Relaxed structures: Fd-3m ScNi2(111) on P3121 GaPO4(0001)

2 cells of ScNi2(111) on 2 of GaPO4(0001), with [10-1] along [1-210]; the film is strained by +0.1% and +0.1% in the plane and +0.0% along its normal. The learned potential PET-MAD placed the film on the substrate, for up to three pairs of terminations. DFT then relaxed up to 6 Å on each side of the interface, with the rest of the substrate held and the rest of the film rigid, and the same atoms of each slab alone.

The interface (12 Ga, 24 Ni, 48 O, 12 P and 12 Sc atoms), relaxed in r2SCAN+rVV10:
108
Lattice="2.4212 4.1936 0 -7.2635 4.1936 0 0 0 48" pbc="T T F"
O -1.464 2.099 7.266
O -3.895 6.525 7.519
O 0.728 1.826 8.548
Ga -5.223 7.281 8.534
P -0.837 1.949 8.565
O -1.665 5.71 8.634
P -3.115 5.874 8.725
O -3.901 4.631 9.19
O 1.206 4.619 9.206
O -1.217 2.87 9.75
O -3.678 7.025 9.827
Ga -0.253 4.249 10.444
Ga -5.021 4.179 10.535
O -6.046 5.518 11.218
O -1.23 5.543 11.218
O 0.737 3.635 11.923
O -4.097 3.656 12.017
P -3.514 2.301 12.405
P 1.329 2.301 12.405
O -2.047 2.497 12.798
O -4.468 6.691 12.798
O 0.598 1.702 13.611
O -1.823 5.895 13.611
Ga -1.096 1.898 14.244
Ga -3.517 6.092 14.244
O -4.194 4.527 14.877
O 0.649 4.527 14.877
O -1.139 3.021 15.69
O -3.56 7.215 15.69
P -5.078 4.194 16.083
P -0.236 4.194 16.083
O -5.982 5.366 16.475
O -1.139 5.366 16.475
O -4.194 3.86 17.288
O 0.649 3.86 17.288
Ga -3.517 2.295 17.921
Ga 1.325 2.295 17.921
O -1.823 2.492 18.554
O -4.244 6.685 18.554
O 0.374 1.696 19.367
O -2.047 5.89 19.367
P -1.093 1.893 19.76
P -3.514 6.086 19.76
O -4.077 4.718 20.153
O 0.765 4.718 20.153
O -1.246 2.825 20.966
O -3.667 7.018 20.966
Ga -5.071 4.194 21.599
Ga -0.229 4.194 21.599
O -6.089 5.562 22.232
O -1.246 5.562 22.232
O -4.077 3.67 23.045
O 0.765 3.67 23.045
P 1.304 2.294 23.444
P -3.538 2.293 23.456
O -4.494 6.702 23.837
O -2.085 2.509 23.925
O 0.553 1.684 24.636
O -1.878 5.868 24.634
Ga -1.126 1.813 25.32
Ga -3.57 6.034 25.251
O 0.515 4.436 25.825
O -4.399 4.508 25.759
O -3.63 7.124 26.716
O -0.803 2.657 26.977
P -5.039 4.029 27.062
P -0.177 4.097 27.168
O -1.268 5.104 27.49
O -5.741 5.14 27.877
O -3.926 3.542 28.004
O 0.859 4.005 28.286
Sc -0.267 1.269 28.991
Ga -1.54 5.993 29.212
Sc -4.331 4.864 29.658
Ni -3.034 6.918 30.968
Ni -2.987 2.742 31.086
Ni -0.637 2.703 31.132
Ni -6.58 4.795 31.128
Ni -5.392 6.903 31.125
Ni -1.899 4.749 31.16
Sc 0.586 4.842 32.161
Sc -4.221 4.82 32.631
Ni 0.615 2.042 33.02
Ni -1.845 6.288 33.02
Sc -1.756 3.412 33.547
Sc -4.31 7.658 33.523
Ni -0.609 1.347 34.971
Ni -4.233 3.449 35.004
Ni 0.601 3.462 34.977
Ni -0.597 5.545 34.952
Ni -5.457 5.551 34.992
Ni -3.021 5.56 34.991
Sc -1.814 3.461 36.475
Sc -4.236 7.655 36.475
Ni -4.236 4.862 36.935
Ni 0.606 4.862 36.935
Sc 0.606 2.063 37.428
Sc -1.815 6.257 37.428
Ni -1.81 2.065 38.876
Ni -5.448 4.165 38.876
Ni -3.026 4.159 38.876
Ni -0.606 4.165 38.876
Ni 1.816 4.159 38.876
Ni -4.231 6.258 38.876
Sc 0.609 2.064 40.378
Sc -1.812 6.257 40.378
Ni -1.811 3.467 40.754
Ni -4.232 7.66 40.754

The strained slab of Fd-3m ScNi2(111) alone (24 Ni and 12 Sc atoms), relaxed in r2SCAN+rVV10:
36
Lattice="2.4212 4.1936 0 -7.2635 4.1936 0 0 0 24" pbc="T T F"
Sc -4.386 4.927 6.522
Sc 0.457 4.927 6.522
Ni -3.155 2.837 7.822
Ni -0.767 2.837 7.82
Ni -6.803 4.906 7.822
Ni -1.961 4.906 7.822
Ni -5.576 7.031 7.822
Ni -3.188 7.031 7.82
Sc -4.381 4.924 9.34
Sc 0.461 4.924 9.34
Ni 0.461 2.128 9.743
Ni -1.96 6.322 9.743
Sc -1.964 3.528 10.26
Sc -4.385 7.722 10.26
Ni -0.746 1.431 11.725
Ni -4.382 3.521 11.725
Ni 0.46 3.521 11.725
Ni -5.596 5.624 11.726
Ni -3.167 5.625 11.725
Ni -0.753 5.624 11.726
Sc -1.959 3.523 13.22
Sc -4.38 7.716 13.22
Ni -4.38 4.923 13.68
Ni 0.462 4.923 13.68
Sc 0.462 2.125 14.172
Sc -1.959 6.318 14.172
Ni -1.954 2.126 15.621
Ni -5.593 4.227 15.62
Ni -3.171 4.221 15.62
Ni -0.75 4.227 15.62
Ni 1.672 4.221 15.62
Ni -4.375 6.32 15.621
Sc 0.465 2.125 17.123
Sc -1.957 6.319 17.123
Ni -1.955 3.528 17.499
Ni -4.376 7.721 17.499

The interface (12 Ga, 24 Ni, 48 O, 12 P and 12 Sc atoms), relaxed in r2SCAN+rVV10:
108
Lattice="2.4212 4.1936 0 -7.2635 4.1936 0 0 0 46.08" pbc="T T F"
O -1.464 2.099 6.683
O -3.895 6.525 6.936
O 0.728 1.826 7.965
P -0.837 1.949 7.981
Ga -5.223 7.281 7.951
O -1.665 5.71 8.051
P -3.115 5.874 8.142
O -3.901 4.631 8.607
O 1.206 4.619 8.623
O -1.217 2.87 9.167
O -3.678 7.025 9.243
Ga -0.253 4.249 9.861
Ga -5.021 4.179 9.952
O -6.046 5.518 10.635
O -1.23 5.543 10.635
O 0.737 3.635 11.339
O -4.097 3.656 11.433
P -3.514 2.301 11.822
P 1.329 2.301 11.822
O -2.047 2.497 12.215
O -4.468 6.691 12.215
O 0.598 1.702 13.028
O -1.823 5.895 13.028
Ga -1.096 1.898 13.661
Ga -3.517 6.092 13.661
O -4.194 4.527 14.294
O 0.649 4.527 14.294
O -1.139 3.021 15.107
O -3.56 7.215 15.107
P -5.078 4.194 15.499
P -0.236 4.194 15.499
O -5.982 5.366 15.892
O -1.139 5.366 15.892
O -4.194 3.86 16.705
O 0.649 3.86 16.705
Ga -3.517 2.295 17.338
Ga 1.325 2.295 17.338
O -1.823 2.492 17.971
O -4.244 6.685 17.971
O 0.374 1.696 18.784
O -2.047 5.89 18.784
P -1.093 1.893 19.177
P -3.514 6.086 19.177
O -4.077 4.718 19.569
O 0.765 4.718 19.569
O -1.246 2.825 20.382
O -3.667 7.018 20.382
Ga -5.071 4.194 21.015
Ga -0.229 4.194 21.015
O -6.089 5.562 21.648
O -1.246 5.562 21.648
O -4.077 3.67 22.461
O 0.765 3.67 22.461
P -3.56 2.281 22.874
P 1.315 2.298 22.861
O -4.493 6.726 23.285
O -2.106 2.458 23.352
O 0.552 1.692 24.04
O -1.909 5.834 24.031
Ga -1.115 1.741 24.703
Ga -3.584 6.025 24.712
O -4.605 4.575 25.125
O 0.827 4.32 25.419
O -1.073 2.867 26.199
O -3.312 6.903 26.297
P -5.115 4.115 26.503
P -0.129 4.052 26.602
O -1.063 5.273 26.789
O -6.153 5.004 27.153
O -3.828 4.019 27.375
Ga -2.66 2.454 27.882
O 0.638 3.768 27.895
Sc -2.801 5.165 28.933
Sc 0.089 0.572 28.965
Ni -4.683 6.384 29.901
Ni -2.41 2.271 29.977
Sc -0.134 3.629 30.133
Sc -4.798 3.538 30.569
Ni -1.152 1.465 31.745
Ni -6.056 5.675 31.679
Ni -1.182 5.655 31.826
Ni -4.834 7.802 31.756
Ni -2.376 3.61 31.885
Ni -3.589 5.668 31.875
Sc 0.063 3.58 33.182
Sc -4.786 3.593 33.4
Ni 0.069 0.803 33.755
Ni -2.353 5.006 33.812
Sc -2.332 2.174 34.224
Sc -4.815 6.407 34.221
Ni 0.067 2.191 35.723
Ni -5.99 4.296 35.722
Ni -3.561 4.297 35.725
Ni -1.148 4.296 35.722
Ni 1.281 4.297 35.725
Ni -2.354 6.385 35.723
Sc -2.356 2.195 37.228
Sc -4.777 6.389 37.228
Ni -4.778 3.594 37.649
Ni 0.065 3.594 37.649
Sc 0.064 0.796 38.4
Sc -2.357 4.99 38.4
Ni -3.551 2.883 39.522
Ni -1.164 2.884 39.521
Ni 1.291 2.883 39.522
Ni -4.778 5.01 39.522
Ni 0.064 5.01 39.522
Ni -3.585 7.077 39.521

The strained slab of Fd-3m ScNi2(111) alone (24 Ni and 12 Sc atoms), relaxed in r2SCAN+rVV10:
36
Lattice="2.4212 4.1936 0 -7.2635 4.1936 0 0 0 24" pbc="T T F"
Sc 0.086 0.805 6.873
Sc -2.335 4.999 6.873
Ni -2.331 2.2 7.395
Ni -4.752 6.394 7.395
Sc -4.757 3.602 8.007
Sc 0.085 3.602 8.007
Ni -1.104 1.492 9.339
Ni -2.324 3.603 9.344
Ni -5.964 5.687 9.344
Ni -3.525 5.685 9.339
Ni -1.121 5.687 9.344
Ni -4.746 7.797 9.344
Sc -4.74 3.591 10.89
Sc 0.102 3.591 10.89
Ni 0.097 0.798 11.329
Ni -2.325 4.992 11.329
Sc -2.324 2.197 11.804
Sc -4.745 6.39 11.804
Ni 0.101 2.189 13.283
Ni -5.956 4.294 13.281
Ni -3.527 4.294 13.284
Ni -1.114 4.294 13.281
Ni 1.315 4.294 13.284
Ni -2.32 6.382 13.283
Sc -2.322 2.193 14.788
Sc -4.743 6.386 14.788
Ni -4.744 3.591 15.209
Ni 0.099 3.591 15.209
Sc 0.098 0.794 15.96
Sc -2.323 4.987 15.96
Ni -3.517 2.88 17.081
Ni -1.13 2.881 17.081
Ni 1.325 2.88 17.081
Ni -4.744 5.008 17.082
Ni 0.098 5.008 17.082
Ni -3.551 7.074 17.081

The interface (12 Ga, 24 Ni, 48 O, 12 P and 12 Sc atoms), relaxed in r2SCAN+rVV10:
108
Lattice="2.4212 4.1936 0 -7.2635 4.1936 0 0 0 46.08" pbc="T T F"
O -1.464 2.099 6.618
O -3.895 6.525 6.871
O 0.728 1.826 7.9
P -0.837 1.949 7.916
Ga -5.223 7.281 7.886
O -1.665 5.71 7.986
P -3.115 5.874 8.077
O -3.901 4.631 8.542
O 1.206 4.619 8.557
O -1.217 2.87 9.102
O -3.678 7.025 9.178
Ga -0.253 4.249 9.796
Ga -5.021 4.179 9.887
O -6.046 5.518 10.57
O -1.23 5.543 10.57
O 0.737 3.635 11.274
O -4.097 3.656 11.368
P -3.514 2.301 11.757
P 1.329 2.301 11.757
O -2.047 2.497 12.15
O -4.468 6.691 12.15
O 0.598 1.702 12.963
O -1.823 5.895 12.963
Ga -1.096 1.898 13.596
Ga -3.517 6.092 13.596
O -4.194 4.527 14.229
O 0.649 4.527 14.229
O -1.139 3.021 15.042
O -3.56 7.215 15.042
P -5.078 4.194 15.434
P -0.236 4.194 15.434
O -5.982 5.366 15.827
O -1.139 5.366 15.827
O -4.194 3.86 16.64
O 0.649 3.86 16.64
Ga -3.517 2.295 17.273
Ga 1.325 2.295 17.273
O -1.823 2.492 17.906
O -4.244 6.685 17.906
O 0.374 1.696 18.719
O -2.047 5.89 18.719
P -1.093 1.893 19.112
P -3.514 6.086 19.112
O -4.077 4.718 19.504
O 0.765 4.718 19.504
O -1.246 2.825 20.317
O -3.667 7.018 20.317
Ga -5.071 4.194 20.95
Ga -0.229 4.194 20.95
O -6.089 5.562 21.583
O -1.246 5.562 21.583
O -4.077 3.67 22.396
O 0.765 3.67 22.396
P -3.547 2.288 22.805
P -5.924 6.497 22.792
O -2.081 2.466 23.233
O -4.459 6.702 23.193
O 0.607 1.705 23.999
O -1.88 5.863 23.985
Ga -1.083 1.841 24.618
Ga -3.556 6.084 24.663
O -4.391 4.574 25.232
O 0.91 4.38 25.264
O -1.142 3.087 26.009
O -3.498 7.084 26.177
P -0.1 4.179 26.41
P -5.125 4.16 26.52
O -0.852 5.493 26.648
O -6.003 5.182 27.201
O -3.997 3.794 27.57
O 0.625 3.731 27.69
Ga -2.544 2.545 27.932
Ni -0.386 2.87 29.203
Ni -6.276 5.03 29.152
Ni -3.786 4.908 29.31
Ni 0.963 4.909 29.27
Ni -4.999 2.896 29.354
Ni -1.426 5.001 29.428
Sc -5.056 7.046 30.307
Sc -2.63 2.855 30.707
Ni -0.228 1.468 31.15
Ni -2.73 5.701 31.236
Sc -0.161 4.218 31.64
Sc -5.141 4.311 31.6
Ni -1.45 2.174 33.135
Ni 0.982 2.18 33.126
Ni 2.188 4.262 33.125
Ni -1.454 6.371 33.147
Ni -2.664 4.277 33.151
Ni -3.883 6.376 33.165
Sc -5.09 4.278 34.605
Sc -0.247 4.278 34.605
Ni -2.668 2.879 35.105
Ni -5.089 7.073 35.105
Sc -0.248 1.481 35.538
Sc -2.669 5.675 35.538
Ni -3.876 3.575 37.082
Ni -1.464 3.575 37.082
Ni 0.966 3.575 37.082
Ni -5.091 5.677 37.082
Ni -0.249 5.677 37.082
Ni -3.886 7.769 37.082
Sc -0.252 1.484 38.451
Sc -2.673 5.678 38.451
Ni -5.094 4.278 39.026
Ni -0.251 4.278 39.026
Sc -2.674 2.879 39.512
Sc -5.095 7.072 39.512

The strained slab of Fd-3m ScNi2(111) alone (24 Ni and 12 Sc atoms), relaxed in r2SCAN+rVV10:
36
Lattice="2.4212 4.1936 0 -7.2635 4.1936 0 0 0 24" pbc="T T F"
Ni -5.064 2.932 6.907
Ni -0.223 2.932 6.907
Ni -6.264 5.008 6.913
Ni -3.866 5.008 6.907
Ni -1.422 5.008 6.914
Ni 0.976 5.008 6.907
Sc -2.644 2.918 8.04
Sc -5.065 7.112 8.036
Ni -0.227 1.523 8.771
Ni -2.648 5.716 8.772
Sc -5.067 4.317 9.222
Sc -0.223 4.316 9.222
Ni -1.436 2.221 10.711
Ni 0.989 2.221 10.707
Ni -2.644 4.315 10.708
Ni 2.198 4.315 10.708
Ni -3.857 6.415 10.711
Ni -1.432 6.414 10.707
Sc -5.07 4.32 12.174
Sc -0.227 4.32 12.174
Ni -2.648 2.921 12.673
Ni -5.069 7.115 12.673
Sc -0.228 1.524 13.106
Sc -2.649 5.717 13.106
Ni -3.856 3.617 14.651
Ni -1.444 3.618 14.65
Ni 0.986 3.617 14.651
Ni -5.071 5.719 14.651
Ni -0.228 5.719 14.651
Ni -3.865 7.811 14.65
Sc -0.232 1.526 16.02
Sc -2.653 5.72 16.02
Ni -5.074 4.321 16.594
Ni -0.231 4.32 16.594
Sc -2.654 2.921 17.081
Sc -5.075 7.114 17.081
